Relaxed structures: amorphous SiO2/HfO2 with an oxide layer of 50% B and 50% Te

Each slab has the added oxide between SiO2 below and HfO2 above. Learned potentials melted, quenched and relaxed it. DFT then relaxed only its middle, for up to 12 steps.

A slab (B4Hf24O110Si24Te4), relaxed in r2SCAN:
166
Lattice="10.5 0 0 0 10.5 0 0 0 29" pbc="T T F"
O 9.739 0.756 5.01
O 1.187 9.284 5.139
O 9.006 8.667 5.337
O 8.738 3.546 5.436
O 8.251 6.157 5.421
Si 10.173 9.781 5.596
O 3.973 8.956 5.739
O 2.245 6.961 5.796
O 6.047 0.08 5.854
Si 9.345 2.083 5.92
O 5.645 2.652 5.946
O 3.972 4.904 5.945
O 6.487 8.022 6.008
Si 2.411 8.58 6.011
Si 8.047 7.609 6.134
Si 8.325 4.835 6.358
Si 5.438 9.182 6.414
O 3.032 2.526 6.464
O 0.265 2.458 6.586
Si 4.377 3.445 6.578
Si 6.451 1.424 6.658
Si 2.793 5.747 6.725
O 8.058 1.578 6.78
Si 1.647 2.975 7.219
O 1.712 4.614 7.196
O 6.914 4.845 7.205
O 10.213 9.863 7.217
O 9.506 5.06 7.471
O 2.159 9.079 7.547
O 8.411 7.379 7.743
O 3.34 6.514 8.037
O 4.755 3.789 8.138
O 0.404 7.352 8.14
O 5.422 9.258 8.057
O 5.941 1.275 8.191
Si 0.667 8.96 8.161
Si 9.608 6.411 8.369
O 1.731 2.239 8.648
Si 6.05 4.673 8.586
Si 5.18 0.023 9.014
O 5.566 6.036 9.273
O 3.59 0.142 9.418
Si 4.01 6.451 9.504
O 0.967 9.596 9.628
O 6.885 3.83 9.661
O 9.421 6.186 9.926
Si 2.143 2.626 10.206
O 4.072 7.904 10.287
O 6.039 10.132 10.341
Si 2.223 10.389 10.309
O 3.218 5.487 10.502
O 3.751 2.625 10.582
O 1.43 3.937 10.783
O 1.624 1.265 10.911
O 7.646 1.594 10.874
Si 7.636 3.189 10.922
O 9.12 3.789 10.957
Si 9.348 5.358 11.305
O 1.681 7.154 11.409
Si 6.549 0.598 11.515
Si 1.796 5.403 11.532
O 2.659 9.675 11.731
B 4.35 2.419 11.795
O 5.237 1.394 12.017
Te 3.249 7.939 12.025
O 8.005 5.922 12.084
O 0.188 5.489 12.152
O 6.915 3.614 12.322
O 7.299 10.354 12.748
O 5.279 5.586 12.759
O 4.085 3.193 12.877
Si 6.846 5.123 12.929
O 2.625 5.327 12.973
Si 4.04 4.71 13.441
Te 7.525 8.688 13.692
O 5.669 8.763 14.098
O 7.199 5.246 14.482
O 4.208 4.64 15.041
Te 9.761 4.733 14.983
Te 5.918 2.01 15.165
O 9.978 6.553 15.242
O 1.939 7.842 15.18
B 5.006 8.383 15.306
O 8.316 9.119 15.252
O 1.1 4.658 15.571
O 4.143 1.959 15.706
O 4.053 9.278 15.689
O 6.595 0.482 15.908
O 5.296 7.202 15.856
O 1.403 2.136 16.136
Si 2.512 9.014 16.144
B 0.776 0.932 16.184
O 9.913 0.866 16.19
O 1.573 10.293 16.154
Hf 2.829 3.427 16.344
Hf 6.153 5.466 16.32
O 6.513 3.196 16.528
O 8.801 4.56 16.58
Hf 1.218 6.549 16.554
Hf 8.379 10.406 16.99
O 2.59 5.312 17.396
O 2.461 8.155 17.569
O 5.114 4.664 17.803
O 7.157 6.334 17.773
O 9.636 9.261 17.957
O 3.368 2.935 18.2
O 0.041 6.638 18.2
O 6.8 9.15 18.192
O 7.625 1.258 18.407
Hf 8.964 5.184 18.527
Hf 6.197 3.039 18.707
O 10.35 3.821 18.813
O 3.185 10.44 18.924
Hf 3.592 5.015 19.159
O 4.536 6.831 19.333
B 0.888 3.257 19.434
Hf 6.637 7.533 19.425
Hf 3.241 8.592 19.443
O 1.199 1.94 19.5
O 7.675 4 19.485
Hf 10.003 8.169 19.511
O 5.288 1.429 19.579
Hf 6.71 0.034 19.695
Hf 3.168 1.69 19.741
O 8.508 6.722 19.824
O 1.821 4.151 20.065
O 1.378 8.737 20.131
O 4.881 3.872 20.162
O 5.188 9.143 20.164
O 8.28 9.229 20.216
O 3.209 2.527 21.777
O 6.697 2.524 21.78
O 10.184 2.526 21.774
O 3.219 7.778 21.77
O 6.709 7.775 21.775
O 10.199 7.777 21.772
O 3.207 5.053 21.973
O 6.703 5.055 21.978
O 10.201 5.052 21.972
O 3.204 10.306 21.963
O 6.703 10.306 21.972
O 10.2 10.304 21.965
Hf 1.453 9.195 22.25
Hf 1.452 3.946 22.257
Hf 4.955 3.94 22.266
Hf 8.449 3.939 22.263
Hf 4.955 9.191 22.254
Hf 8.451 9.19 22.256
Hf 3.201 1.276 23.358
Hf 6.699 1.277 23.365
Hf 10.196 1.277 23.357
Hf 3.21 6.531 23.358
Hf 6.707 6.531 23.365
Hf 10.205 6.529 23.358
O 1.443 2.576 23.724
O 4.948 2.574 23.743
O 8.442 2.574 23.741
O 1.46 7.829 23.721
O 4.96 7.827 23.733
O 8.456 7.826 23.735
O 1.45 0.136 23.775
O 4.946 0.131 23.781
O 8.451 0.131 23.783
O 1.456 5.389 23.781
O 4.954 5.385 23.789
O 8.458 5.384 23.787

A slab (B4Hf24O110Si24Te4), relaxed in r2SCAN:
166
Lattice="10.5 0 0 0 10.5 0 0 0 29" pbc="T T F"
O 0.157 7.94 5.138
O 8.508 2.124 5.17
O 2.84 7.321 5.22
O 8 7.351 5.181
O 0.565 1.267 5.325
O 2.162 9.77 5.334
O 5.884 2.443 5.41
O 5.411 6.386 5.385
O 3.276 1.653 5.541
O 7.429 4.682 5.538
O 9.048 9.944 5.536
Si 1.643 8.293 5.717
Si 9.534 1 5.803
Si 7.337 3.072 5.844
Si 9.2 8.319 5.787
Si 1.981 0.748 5.95
Si 6.974 6.236 5.857
Si 3.934 6.487 6.08
O 3.195 5.057 6.305
Si 4.66 1.943 6.359
O 4.979 0.571 7.175
O 1.437 8.235 7.314
O 9.583 1.3 7.407
O 4.41 3.12 7.449
O 9.196 7.953 7.39
O 7.467 2.858 7.452
O 7.012 6.582 7.458
O 4.149 7.168 7.521
O 1.915 0.639 7.595
Si 3.121 4.091 7.592
O 1.792 3.168 7.724
O 7.395 0.229 8.022
Si 8.22 1.629 8.21
Si 5.835 0.018 8.428
Si 8.152 7.243 8.418
Si 1.863 1.843 8.687
O 5.374 9.022 8.759
Si 4.242 7.903 8.945
Si 1.366 8.389 8.884
O 3.234 4.843 9.025
O 0.355 9.58 9.184
O 8.875 6.151 9.385
O 7.768 8.461 9.427
O 2.88 8.658 9.372
O 0.543 1.623 9.637
O 3.087 1.669 9.745
O 8.39 2.123 9.731
O 0.766 7.131 9.687
O 5.718 0.899 9.769
O 4.519 6.813 10.113
Si 0.306 0.167 10.35
Si 3.873 5.342 10.425
Si 9.939 6.68 10.515
O 5.155 4.389 10.835
Si 8.25 9.099 10.848
O 9.311 10.379 10.963
Si 5.954 0.574 11.332
Si 2.865 1.114 11.282
Si 8.197 2.58 11.275
O 7.522 4.067 11.322
O 1.653 10.467 11.289
B 6.341 4.734 11.448
O 9.198 7.865 11.395
O 0.021 5.559 11.493
O 6.833 9.667 11.488
O 2.736 5.352 11.595
O 4.36 0.656 11.868
O 6.991 1.675 11.952
O 2.088 2.322 12.044
O 9.678 2.56 12.017
O 6.337 5.869 12.254
Si 1.331 5.484 12.476
Si 0.648 2.62 12.804
O 0.958 4.13 13.319
O 1.445 6.74 13.464
O 0.585 1.5 13.954
Te 5.594 6.004 14.014
O 5.947 7.83 14.036
O 9.255 7.146 14.132
Te 0.34 8.133 14.586
O 7.154 5.199 14.724
O 2.117 0.213 15.248
B 1.187 1.266 15.173
O 9.666 9.521 15.515
Te 8.894 5.843 15.562
O 4.109 9.696 15.893
Te 5.763 8.673 15.971
O 0.392 6.98 16.119
O 0.886 2.01 16.226
O 4.744 7.098 16.206
B 2.986 10.391 16.267
O 7.819 7.099 16.414
O 8.202 0.674 16.487
B 9.31 10.389 16.502
O 2.806 0.324 17.579
O 10.106 0.002 17.671
O 9.416 5.53 17.88
O 5.908 0.441 18.039
O 5.981 2.943 18.034
O 2.547 5.638 17.973
O 6.036 8.306 18.009
O 9.488 2.68 18.146
O 2.505 8.14 18.056
Hf 0.813 1.704 18.203
Hf 7.633 1.65 18.178
O 2.615 2.811 18.197
O 6.055 5.757 18.185
Hf 4.231 6.789 18.321
Hf 0.813 6.867 18.27
O 9.551 8.026 18.326
Hf 4.333 1.687 18.492
Hf 7.799 6.852 18.506
O 7.945 0.156 19.516
Hf 9.513 4.188 19.551
Hf 2.492 4.306 19.574
Hf 6.055 4.307 19.611
Hf 2.577 9.46 19.575
Hf 9.698 9.539 19.564
Hf 6.057 9.595 19.597
O 0.961 0.217 19.677
O 0.719 5.428 19.709
O 4.239 5.389 19.832
O 4.213 0.202 19.863
O 7.856 5.397 19.918
O 0.776 2.926 19.997
O 7.728 2.879 20.002
O 4.336 8.136 19.968
O 0.882 8.153 20.035
O 4.365 2.898 20.084
O 7.668 8.193 20.063
O 2.551 4.052 21.705
O 6.048 4.058 21.703
O 9.549 4.052 21.7
O 2.552 9.3 21.704
O 6.049 9.307 21.701
O 9.546 9.303 21.701
O 2.549 1.523 21.897
O 6.048 1.53 21.895
O 9.55 1.526 21.897
O 2.549 6.773 21.898
O 6.049 6.78 21.902
O 9.549 6.775 21.892
Hf 0.8 2.64 22.186
Hf 4.298 2.643 22.186
Hf 7.799 2.644 22.184
Hf 0.799 7.889 22.184
Hf 4.297 7.892 22.188
Hf 7.8 7.894 22.184
Hf 2.548 0.053 23.288
Hf 6.048 0.057 23.285
Hf 9.547 0.054 23.287
Hf 2.548 5.303 23.29
Hf 6.048 5.307 23.29
Hf 9.548 5.306 23.284
O 0.798 1.201 23.716
O 4.298 1.203 23.712
O 7.797 1.204 23.71
O 0.798 4.01 23.658
O 4.3 4.011 23.661
O 7.799 4.012 23.658
O 0.796 6.452 23.713
O 4.296 6.452 23.716
O 7.802 6.454 23.712
O 0.797 9.259 23.655
O 4.3 9.261 23.662
O 7.799 9.262 23.66

A slab (B4Hf24O110Si24Te4), relaxed in r2SCAN:
166
Lattice="10.5 0 0 0 10.5 0 0 0 30" pbc="T T F"
O 2.934 7.616 5.351
O 2.021 5.082 5.504
O 2.283 10.496 5.719
O 10.009 3.853 5.87
O 4.697 5.555 5.909
Si 3.159 6.142 6.035
O 1.854 2.555 6.124
O 7.084 4.106 6.125
Si 2.674 8.983 6.232
Si 1.091 3.98 6.303
O 6.705 0.15 6.483
Si 2.622 1.268 6.702
O 4.266 1.364 6.69
Si 8.585 3.684 6.716
O 9.384 10.019 6.679
Si 6.032 5.204 6.799
O 4.204 9.258 6.81
Si 5.177 0.056 7.089
O 8.49 2.088 7.06
O 6.965 6.523 7.052
O 1.292 8.655 7.064
Si 8.154 0.487 7.21
O 9.471 7.399 7.282
Si 10.236 8.835 7.475
O 2.877 6.383 7.622
O 1.141 4.42 7.869
O 8.774 4.814 7.896
Si 8.352 6.4 7.915
O 2.164 1.002 8.262
O 5.543 4.683 8.272
Si 2.068 5.465 8.685
O 5.476 10.496 8.652
O 8.065 0.122 8.789
O 10.206 9.215 9.056
O 3.222 4.586 9.433
O 7.968 6.821 9.409
Si 4.795 4.771 9.689
Si 2.481 1.42 9.783
Si 9.272 10.32 9.822
O 1.181 6.187 9.868
O 4.037 1.462 10.139
Si 4.975 0.134 10.166
O 1.568 2.724 10.168
O 9.805 1.299 10.309
O 4.971 6.225 10.403
O 5.477 3.676 10.684
O 4.041 9.403 10.723
O 1.671 0.453 10.855
Si 8.034 6.447 10.968
Si 0.653 1.729 11.105
O 6.227 0.223 11.212
O 8.867 9.614 11.2
O 7.747 4.869 11.266
Si 0.495 6.177 11.355
O 9.525 6.827 11.413
O 6.893 7.295 11.767
Si 6.456 4.091 11.917
O 0.348 4.692 11.939
Si 5.407 6.619 11.922
Si 3.812 9.108 12.328
O 1.33 7.095 12.415
B 6.117 10.185 12.482
O 0.648 2.268 12.616
O 4.306 7.571 12.594
Si 8.761 9.973 12.744
O 6.899 2.837 12.812
O 5.622 5.232 12.759
O 2.37 9.364 12.997
O 8.89 1.044 13.082
O 7.202 9.685 13.15
O 4.894 10.068 13.071
Si 0.209 3.708 13.217
O 9.908 9.091 13.54
Si 8.114 2.315 13.792
O 9.206 3.532 13.8
Te 1.09 8.205 13.953
O 1.123 4.256 14.411
O 7.535 1.855 15.205
O 0.349 6.435 15.152
B 0.714 5.121 15.383
O 5.916 8.259 15.709
Te 7.689 8.902 15.767
O 3.682 1.686 16.048
B 2.454 1.076 16.199
O 1.305 1.81 16.244
O 2.353 10.204 16.378
O 0.605 4.778 16.699
O 8.581 7.615 16.723
O 0.615 8.646 16.77
O 7.628 10.189 17.174
Hf 7.583 1.858 17.256
O 6.149 6.329 17.311
Te 4.7 7.596 17.266
B 1.534 9.51 17.271
O 9.279 2.721 17.447
Hf 10.361 6.777 17.395
O 6.43 3.639 17.464
Hf 4.325 2.654 17.607
O 3.496 4.479 17.647
Hf 0.663 2.856 17.792
O 8.737 5.375 18.037
O 5.136 9.179 18.043
O 5.732 1.316 18.245
O 1.715 6.901 18.39
O 2.706 2.025 18.591
Te 7.002 5.166 18.576
O 1.769 9.663 18.642
Hf 6.616 10.125 19.142
O 8.063 1.087 19.234
O 0.855 4.351 19.279
Hf 2.78 5.332 19.28
O 4.262 7.005 19.265
O 9.953 7.512 19.27
O 0.262 1.442 19.382
O 7.05 8.053 19.642
Hf 1.31 8.139 20.049
Hf 2.085 0.957 20.175
O 4.17 4.427 20.374
O 5.261 10.041 20.562
Hf 9.35 0.816 20.736
O 10.276 9.438 20.726
Hf 8.749 8.035 20.77
Hf 5.31 7.817 20.885
O 1.763 6.26 21.01
Hf 10.407 4.312 21.056
O 2.434 9.522 21.14
O 3.599 1.796 21.158
O 7.82 9.933 21.158
O 1.304 2.773 21.29
O 6.426 5.946 21.258
O 9.001 2.815 21.375
O 9.129 6.065 21.429
Hf 5.079 4.715 22.069
Hf 5.031 0.854 22.162
O 4.148 6.759 22.199
O 6.052 2.929 22.288
O 6.67 7.99 22.509
O 1.062 0.722 22.773
O 4.589 9.413 22.774
O 9.073 0.697 22.896
O 0.697 4.577 22.898
O 0.916 7.837 22.913
Hf 2.273 2.585 23.035
Hf 7.879 2.443 23.187
O 3.321 4.404 23.187
Hf 2.216 6.198 23.212
Hf 7.912 6.265 23.152
O 8.958 8.056 23.15
Hf 2.504 9.622 23.221
O 8.568 4.361 23.392
O 3.5 1.046 23.459
O 6.572 0.858 23.555
Hf 7.575 9.565 23.558
O 6.003 5.778 23.932
Hf 5.13 7.642 24.011
O 3.134 7.789 24.273
Hf 10.38 0.795 24.485
Hf 10.204 4.41 24.592
Hf 10.319 7.948 24.611
O 1.092 2.627 24.698
O 9.088 2.445 24.879
O 1.085 6.053 24.921
O 9.109 6.236 24.932
O 1.173 9.673 24.851
O 6.405 8.768 24.963
O 9.146 9.706 25.036

A slab (B4Hf24O110Si24Te4), relaxed in r2SCAN:
166
Lattice="10.5 0 0 0 10.5 0 0 0 30" pbc="T T F"
O 0.076 7.246 5.5
O 2.615 6.814 5.675
O 7.717 6.801 6.029
O 3.907 4.44 6.08
O 1.752 9.341 6.141
O 5.443 2.107 6.166
O 6.523 4.466 6.217
O 3.986 0.092 6.326
O 5.176 6.732 6.318
Si 1.427 7.761 6.251
Si 9.23 7.217 6.429
Si 3.738 6.014 6.508
O 6.92 10.473 6.512
Si 5.208 3.607 6.643
O 9.103 8.836 6.614
Si 5.449 0.635 6.846
Si 6.545 5.991 6.785
Si 2.524 10.424 7.073
O 1.488 1.186 7.299
Si 8.323 10.082 7.282
O 9.348 0.839 7.484
O 10.342 3.313 7.513
O 9.539 5.99 7.473
O 1.266 7.563 7.868
Si 0.108 1.765 7.994
O 3.376 6.123 8.093
O 5.057 3.62 8.259
Si 10.142 4.735 8.293
O 6.45 5.825 8.435
O 5.37 0.556 8.465
O 2.964 9.984 8.592
O 7.96 9.428 8.709
O 1.083 5.178 8.904
Si 2.001 6.512 8.864
Si 5.653 4.68 9.323
Si 4.172 0.146 9.471
O 9.119 4.539 9.489
O 0.17 1.623 9.6
O 6.715 3.757 10.143
O 2.372 7.413 10.202
Si 7.989 9.108 10.287
O 4.552 9.195 10.25
O 3.651 1.234 10.505
O 4.775 5.326 10.504
O 7.533 7.528 10.588
Si 8.174 4.058 10.712
O 9.506 8.895 10.853
Si 10.29 2.041 11.115
Si 3.442 8.334 11.126
O 7.094 10.15 11.137
O 8.81 2.675 11.213
Te 9.266 6.901 11.197
O 0.88 3.142 11.566
O 8.213 5.276 11.768
Si 4.276 5.543 12.043
Si 3.579 0.683 12.059
O 10.207 0.791 12.142
O 3.018 4.512 12.125
O 3.998 7.158 12.116
O 2.938 9.648 12.053
O 5.122 0.815 12.535
Si 6.574 0.113 12.603
Si 2.089 3.294 12.628
O 2.715 1.799 12.828
O 9.333 7.286 13.066
O 7.721 1.085 13.233
O 5.23 5.16 13.314
Si 9.314 0.756 13.497
O 6.313 9.364 13.599
O 1.544 3.801 14.056
O 9.588 4.569 14.147
O 9.313 9.82 14.234
O 9.935 1.826 14.541
Te 8.964 6.2 14.63
Si 5.334 4.44 14.788
O 4.532 3.024 14.872
O 6.917 4.113 15.127
Si 6.1 9.318 15.204
O 0.064 6.814 15.443
O 2.431 6.979 15.41
Te 0.408 3.253 15.464
B 8.893 9.71 15.543
O 5.564 7.891 15.619
B 1.34 6.306 15.736
O 5.071 10.456 15.824
O 7.544 9.627 15.873
O 4.705 5.284 16.041
O 1.915 2.327 16.166
Te 7.402 2.595 16.378
O 1.448 5.11 16.461
Hf 4.027 7.171 16.632
O 9.74 9.728 16.568
Hf 3.771 2.701 16.676
B 4.036 10.292 16.748
O 3.321 9.169 16.954
O 8.642 3.695 17.233
O 5.851 3.046 17.349
O 3.689 0.885 17.513
O 7.801 1.181 18.201
O 3.591 3.989 18.265
O 2.715 6.881 18.297
O 5.152 6.844 18.419
Hf 9.162 10.062 18.443
O 0.416 0.793 18.474
Hf 1.863 5.047 18.5
O 0.051 6.059 18.572
O 7.385 5.54 18.677
Hf 5.524 4.717 18.762
Hf 9.172 4.631 19.009
O 0.27 8.867 18.977
Hf 2.04 9.963 18.988
O 0.628 3.571 19.108
O 8.075 8.54 19.163
O 4.077 9.459 19.387
O 6.101 3.295 19.95
Hf 7.263 1.779 20.106
Hf 0.206 1.869 20.132
Hf 7.159 7.098 20.058
Hf 3.84 7.351 20.073
B 5.2 9.65 20.117
O 8.902 3.083 20.223
Hf 0.456 7.27 20.155
O 2.124 8.443 20.441
O 5.766 0.34 20.465
O 9.099 0.524 20.492
O 1.893 0.695 20.532
O 2.033 5.836 20.482
O 5.377 5.803 20.573
O 9.038 6.093 20.584
O 5.656 8.441 20.616
O 0.297 1.78 22.244
O 3.787 1.78 22.244
O 7.293 1.775 22.242
O 0.3 7.027 22.225
O 3.783 7.028 22.227
O 7.293 7.021 22.223
O 0.295 4.498 22.437
O 3.795 4.498 22.437
O 7.295 4.493 22.428
O 7.295 9.748 22.421
O 0.298 9.752 22.427
O 3.793 9.752 22.427
Hf 2.045 0.371 22.725
Hf 5.545 0.365 22.719
Hf 9.046 0.365 22.72
Hf 2.045 5.615 22.716
Hf 5.546 5.609 22.711
Hf 9.045 5.609 22.711
Hf 0.295 3.028 23.831
Hf 3.795 3.029 23.831
Hf 7.295 3.026 23.828
Hf 0.297 8.275 23.812
Hf 3.793 8.277 23.812
Hf 7.295 8.274 23.807
O 2.044 1.733 24.207
O 5.545 1.73 24.197
O 9.045 1.728 24.2
O 5.548 4.175 24.25
O 9.041 4.173 24.249
O 2.043 6.982 24.19
O 5.543 6.981 24.177
O 9.046 6.978 24.179
O 2.045 9.425 24.244
O 5.547 9.421 24.239
O 9.044 9.418 24.237
O 2.045 4.177 24.25

A slab (B4Hf24O110Si24Te4), relaxed in r2SCAN:
166
Lattice="10.5 0 0 0 10.5 0 0 0 29" pbc="T T F"
O 3.533 9.895 5.005
O 1.272 0.677 5.094
O 3.287 2.171 5.061
O 9.991 2.781 5.448
O 3.229 7.18 5.355
Si 2.821 0.724 5.608
O 2.45 4.68 5.572
O 5.011 3.895 5.749
O 9.232 0.253 5.797
Si 0.002 1.269 5.855
O 7.404 2.807 5.905
Si 3.462 3.5 5.968
Si 3.416 8.642 6.036
Si 2.376 6.126 6.266
Si 8.826 3.444 6.376
O 0.836 6.633 6.428
O 8.62 5.064 6.475
Si 6.089 3.212 6.752
O 1.993 8.897 6.832
O 7.237 9.408 6.923
O 4.726 8.61 6.969
Si 8.752 9.887 7.097
O 3.221 0.674 7.215
O 6.768 6.92 7.169
O 9.786 8.64 7.269
O 0.48 1.343 7.415
Si 0.744 7.982 7.358
O 5.498 1.942 7.574
O 3.233 3.182 7.567
Si 7.53 5.58 7.591
Si 6.188 8.374 7.587
O 6.457 4.384 7.804
O 3.021 6.167 7.781
O 9.069 2.975 7.918
Si 3.953 1.817 8.116
O 8.807 0.345 8.416
Si 9.789 1.639 8.475
O 1.18 7.627 8.895
O 8.284 5.792 9.02
Si 2.454 6.633 9.237
O 6.051 8.463 9.185
O 3.943 1.747 9.706
O 10.065 1.901 10.025
O 3.702 7.362 9.96
O 1.919 5.407 10.107
Si 4.901 8.364 10.334
O 4.212 9.817 10.458
Si 8.637 5.665 10.583
O 9.752 6.79 10.932
Si 4.12 0.803 11.017
O 9.319 4.232 10.997
Si 9.281 2.625 11.277
O 7.707 2.269 11.481
O 7.356 5.964 11.518
O 5.662 7.97 11.684
O 2.729 1.084 11.846
Te 1.743 4.424 11.841
O 5.404 1.128 11.927
B 10.477 6.918 12.063
Te 1.238 10.417 12.174
O 3.464 5.087 12.252
O 10.205 2.054 12.466
Si 6.44 2.235 12.506
O 2.457 9.001 12.504
O 5.577 3.591 12.588
O 0.857 5.972 12.55
Si 6.569 6.956 12.558
O 10.332 8.021 12.873
Si 4.67 4.726 13.296
O 5.597 6.023 13.463
O 7.53 7.698 13.603
O 1.588 3.702 13.727
B 2.647 8.414 13.762
O 1.095 0.413 13.946
O 6.988 1.931 14
B 0.279 7.78 14.192
O 3.871 8.24 14.246
Hf 0.407 2.352 14.399
O 9.222 3.447 14.518
O 1.565 8.014 14.505
O 4.07 4.325 14.728
Si 8.116 2.404 15.067
O 9.92 7.331 15.127
O 9.017 1.078 15.41
Hf 7.928 7.653 15.554
O 6.132 8.536 16.029
O 2.067 5.711 16.1
Si 3.525 4.876 16.161
Hf 4.196 7.946 16.206
O 7.458 3.128 16.358
O 0.811 1.853 16.459
O 7.649 5.895 16.465
O 4.508 6.056 16.633
Te 10.27 0.241 16.838
Te 0.293 5.456 16.795
O 2.605 8.837 16.881
O 8.451 9.072 16.913
O 3.412 3.652 17.153
Si 7.502 4.528 17.259
Hf 6.686 9.506 17.831
O 6.453 0.895 17.972
O 10.315 6.83 17.967
O 9.18 1.069 18.21
O 6.237 4.095 18.18
O 0.919 4.336 18.209
O 4.768 8.586 18.193
O 3.312 0.91 18.299
O 8.737 4.145 18.295
Hf 2.447 2.606 18.527
O 0.862 10.38 18.642
Hf 2.836 9.573 18.698
Hf 7.423 2.347 18.817
O 1.709 7.87 19.599
O 6.923 8.817 19.63
O 0.899 2.454 19.912
Hf 10.188 4.241 19.948
Hf 10.204 0.801 20.04
Hf 5.214 4.256 20.018
Hf 10.167 7.543 19.958
O 3.505 3.197 20.052
O 6.033 6.043 20.097
B 2.145 6.64 20.091
Hf 5.285 7.834 20.096
O 6.324 2.689 20.333
O 3.445 6.28 20.311
O 8.932 2.457 20.392
O 1.062 5.84 20.385
O 9.46 9.412 20.412
O 9.051 5.945 20.451
O 3.764 9.295 20.489
O 4.928 0.737 22.112
O 10.18 0.727 22.126
O 4.929 4.234 22.112
O 10.182 4.229 22.128
O 4.93 7.736 22.108
O 10.181 7.731 22.129
O 2.401 0.731 22.307
O 7.654 0.741 22.319
O 2.404 4.234 22.31
O 7.655 4.237 22.317
O 2.401 7.734 22.306
O 7.657 7.739 22.317
Hf 3.521 2.484 22.593
Hf 8.772 2.487 22.613
Hf 3.52 5.986 22.593
Hf 8.772 5.987 22.613
Hf 3.52 9.484 22.591
Hf 8.772 9.49 22.611
Hf 0.939 0.73 23.706
Hf 6.18 0.739 23.701
Hf 0.941 4.231 23.708
Hf 6.182 4.238 23.7
Hf 0.94 7.732 23.707
Hf 6.182 7.739 23.697
O 2.091 2.481 24.125
O 4.891 2.491 24.069
O 7.332 2.49 24.135
O 10.149 2.481 24.081
O 2.087 5.985 24.125
O 4.889 5.991 24.067
O 7.329 5.989 24.13
O 10.144 5.979 24.086
O 2.088 9.479 24.125
O 4.889 9.489 24.065
O 7.329 9.49 24.131
O 10.145 9.487 24.085
